Relaxed structures: P-31m BaSb2O6(10-12) on P63mc ZnO(11-20)

1 cell of BaSb2O6(10-12) on 2 of ZnO(11-20), with [1-210] along [0001]; the film is strained by +3.1% and −2.1% in the plane and −0.2% along its normal. The learned potential PET-MAD placed the film on the substrate, for up to three pairs of terminations. DFT then relaxed up to 6 Å on each side of the interface, with the rest of the substrate held and the rest of the film rigid, and the same atoms of each slab alone.

The interface (8 Ba, 104 O, 16 Sb and 56 Zn atoms), relaxed in r2SCAN+rVV10:
184
Lattice="5.2019 0 0 0 11.1961 0 0 0 56" pbc="T T F"
O 3.242 0.98 7.223
O 0.642 4.628 7.225
O 3.242 6.578 7.223
O 0.642 10.227 7.225
Zn 5.065 0.711 7.468
Zn 2.465 4.895 7.471
Zn 5.065 6.309 7.468
Zn 2.465 10.493 7.471
O 0.631 1.843 8.844
Zn 2.601 1.911 8.793
Zn 0 3.692 8.792
O 3.232 3.761 8.843
O 0.631 7.442 8.844
Zn 2.601 7.509 8.793
Zn 0 9.29 8.792
O 3.232 9.359 8.843
O 3.218 0.95 10.441
O 0.618 4.651 10.441
O 3.218 6.548 10.441
O 0.618 10.249 10.441
Zn 5.193 0.916 10.474
Zn 2.592 4.683 10.476
Zn 5.193 6.514 10.474
Zn 2.592 10.281 10.476
O 0.627 1.866 12.063
Zn 2.603 1.866 12.063
Zn 0.002 3.732 12.063
O 3.228 3.732 12.063
O 0.627 7.464 12.063
Zn 2.603 7.464 12.063
Zn 0.002 9.33 12.063
O 3.228 9.33 12.063
Zn 0.002 0.933 13.679
O 3.228 0.933 13.679
O 0.627 4.665 13.679
Zn 2.603 4.665 13.679
Zn 0.002 6.531 13.679
O 3.228 6.531 13.679
O 0.627 10.263 13.679
Zn 2.603 10.263 13.679
O 0.627 1.866 15.295
Zn 2.603 1.866 15.295
Zn 0.002 3.732 15.295
O 3.228 3.732 15.295
O 0.627 7.464 15.295
Zn 2.603 7.464 15.295
Zn 0.002 9.33 15.295
O 3.228 9.33 15.295
Zn 0.002 0.933 16.911
O 3.228 0.933 16.911
O 0.627 4.665 16.911
Zn 2.603 4.665 16.911
Zn 0.002 6.531 16.911
O 3.228 6.531 16.911
O 0.627 10.263 16.911
Zn 2.603 10.263 16.911
O 0.627 1.866 18.527
Zn 2.603 1.866 18.527
Zn 0.002 3.732 18.527
O 3.228 3.732 18.527
O 0.627 7.464 18.527
Zn 2.603 7.464 18.527
Zn 0.002 9.33 18.527
O 3.228 9.33 18.527
Zn 0.002 0.933 20.143
O 3.228 0.933 20.143
O 0.627 4.665 20.143
Zn 2.603 4.665 20.143
Zn 0.002 6.531 20.143
O 3.228 6.531 20.143
O 0.627 10.263 20.143
Zn 2.603 10.263 20.143
O 0.627 1.866 21.759
Zn 2.603 1.866 21.759
Zn 0.002 3.732 21.759
O 3.228 3.732 21.759
O 0.627 7.464 21.759
Zn 2.603 7.464 21.759
Zn 0.002 9.33 21.759
O 3.228 9.33 21.759
Zn 0.005 0.933 23.37
O 3.233 0.947 23.383
O 0.629 4.652 23.381
Zn 2.603 4.67 23.366
O 3.224 6.534 23.373
Zn 5.197 6.515 23.357
O 0.637 10.27 23.358
Zn 2.611 10.277 23.376
O 0.634 7.461 24.933
O 0.643 1.862 24.968
Zn 2.611 1.874 25
Zn 0.015 3.717 25.002
O 3.24 3.746 24.993
Zn 2.599 7.522 24.968
Zn 0.012 9.319 24.954
O 3.236 9.385 25.014
Zn 2.596 4.828 26.488
Zn 0.04 0.938 26.612
O 3.259 0.961 26.643
O 0.654 4.625 26.632
Zn 0.028 6.489 26.581
O 3.268 6.634 26.581
O 0.627 10.268 26.577
Zn 2.588 10.28 26.662
Zn 5.03 9.107 27.929
O 0.712 7.517 28.013
O 3.332 3.945 28.119
O 0.709 1.808 28.168
Zn 2.613 1.947 28.152
Zn 2.582 7.569 28.219
Zn 0.129 3.628 28.267
O 3.227 9.453 28.328
O 2.755 6.195 29.672
Sb 2.686 4.198 29.964
O 3.08 2.31 30.109
O 0.797 4.157 30.072
Ba 3.137 10.946 30.632
O 4.74 7.704 30.698
O 2.189 8.59 31.291
Sb 3.156 6.852 31.493
O 3.419 4.811 31.684
O 5.146 10.135 32.087
Sb 0.536 8.205 32.298
O 1.524 6.496 32.569
O 2.145 0.484 33.006
Ba 0.483 3.982 32.973
O 4.168 7.284 33.147
O 4.753 1.43 33.56
Sb 0.522 10.893 33.842
O 1.085 8.981 34.045
O 2.514 2.969 34.494
Sb 3.127 1.07 34.651
O 4.099 10.54 34.917
O 4.747 4.529 35.44
O 1.518 0.238 35.47
Ba 3.134 7.982 35.455
O 2.158 5.448 36.004
Sb 3.131 3.707 36.257
O 3.731 1.796 36.415
O 5.135 6.994 36.932
Sb 0.534 5.082 37.088
O 1.508 3.341 37.344
Ba 0.533 0.809 37.891
O 4.119 4.261 37.905
O 2.147 8.552 37.876
O 4.758 9.471 38.44
Sb 0.53 7.73 38.692
O 1.13 5.819 38.85
O 2.534 11.017 39.368
Sb 3.135 9.105 39.524
O 4.109 7.365 39.779
O 4.747 1.379 40.312
Ba 3.134 4.832 40.326
O 1.518 8.284 40.341
O 2.158 2.298 40.876
Sb 3.131 0.557 41.128
O 3.731 9.842 41.286
O 5.135 3.844 41.803
Sb 0.534 1.932 41.959
O 1.508 0.192 42.215
O 2.147 5.402 42.747
O 4.119 1.111 42.777
Ba 0.533 8.855 42.762
O 4.758 6.321 43.311
Sb 0.528 4.585 43.55
O 1.136 2.683 43.703
O 2.541 7.836 44.331
Sb 3.145 5.956 44.416
O 4.131 4.216 44.688
Ba 3.026 1.547 45.132
O 1.507 5.147 45.2
O 4.78 9.288 45.246
O 2.167 10.26 45.804
Sb 3.163 8.536 46.134
O 3.75 6.584 46.236
O 5.11 0.632 46.442
Sb 0.55 9.909 46.906
O 1.918 2.743 47.193
O 1.519 8.163 47.182
Ba 0.497 5.189 47.476
O 4.144 9.175 47.741
Sb 0.643 1.611 47.969
O 1.183 11.023 48.52
O 4.752 2.884 48.757

The strained slab of P-31m BaSb2O6(10-12) alone (8 Ba, 48 O and 16 Sb atoms), relaxed in r2SCAN+rVV10:
72
Lattice="5.2019 0 0 0 11.1961 0 0 0 33.6" pbc="T T F"
O 4.133 2.827 7.162
O 2.507 5.867 7.402
Sb 3.028 4.08 7.95
O 4.737 7.703 8.184
Ba 3.216 0.492 8.44
O 1.763 2.944 8.729
O 2.158 8.697 8.735
Sb 3.134 6.965 9.02
O 3.773 5.049 9.475
O 5.135 10.275 9.681
Sb 0.521 8.328 9.787
O 1.517 6.612 10.118
O 2.162 0.532 10.714
O 4.105 7.581 10.673
Ba 0.65 4.12 10.783
O 4.736 1.447 11.206
Sb 0.531 10.914 11.494
O 1.134 9.038 11.584
O 2.548 2.987 12.203
Sb 3.147 1.085 12.357
O 4.132 10.564 12.615
O 4.758 4.558 13.128
Ba 3.144 8.011 13.143
O 1.529 0.267 13.158
O 2.168 5.477 13.692
Sb 3.141 3.736 13.945
O 3.741 1.824 14.102
O 5.146 7.023 14.62
Sb 0.545 5.111 14.776
O 1.519 3.37 15.032
Ba 0.543 0.838 15.579
O 4.13 4.29 15.593
O 2.157 8.581 15.564
O 4.769 9.5 16.128
Sb 0.54 7.759 16.381
O 1.14 5.847 16.538
O 2.545 11.046 17.056
Sb 3.146 9.134 17.212
O 4.12 7.393 17.468
O 4.758 1.408 18
Ba 3.144 4.861 18.014
O 1.529 8.313 18.029
O 2.168 2.327 18.563
Sb 3.141 0.586 18.816
O 3.741 9.87 18.974
O 5.146 3.873 19.491
Sb 0.545 1.961 19.648
O 1.519 0.22 19.903
O 2.157 5.431 20.435
Ba 0.543 8.884 20.45
O 4.13 1.14 20.465
O 4.769 6.35 20.999
Sb 0.538 4.614 21.238
O 1.147 2.712 21.391
O 2.551 7.864 22.019
Sb 3.156 5.984 22.104
O 4.141 4.244 22.376
Ba 3.037 1.575 22.82
O 1.518 5.176 22.887
O 4.791 9.317 22.933
O 2.178 10.289 23.492
Sb 3.174 8.565 23.822
O 3.761 6.613 23.924
O 5.121 0.661 24.13
Sb 0.561 9.938 24.594
O 1.929 2.772 24.881
O 1.529 8.192 24.87
Ba 0.507 5.218 25.164
O 4.155 9.203 25.429
Sb 0.653 1.64 25.657
O 1.194 11.051 26.208
O 4.763 2.913 26.445
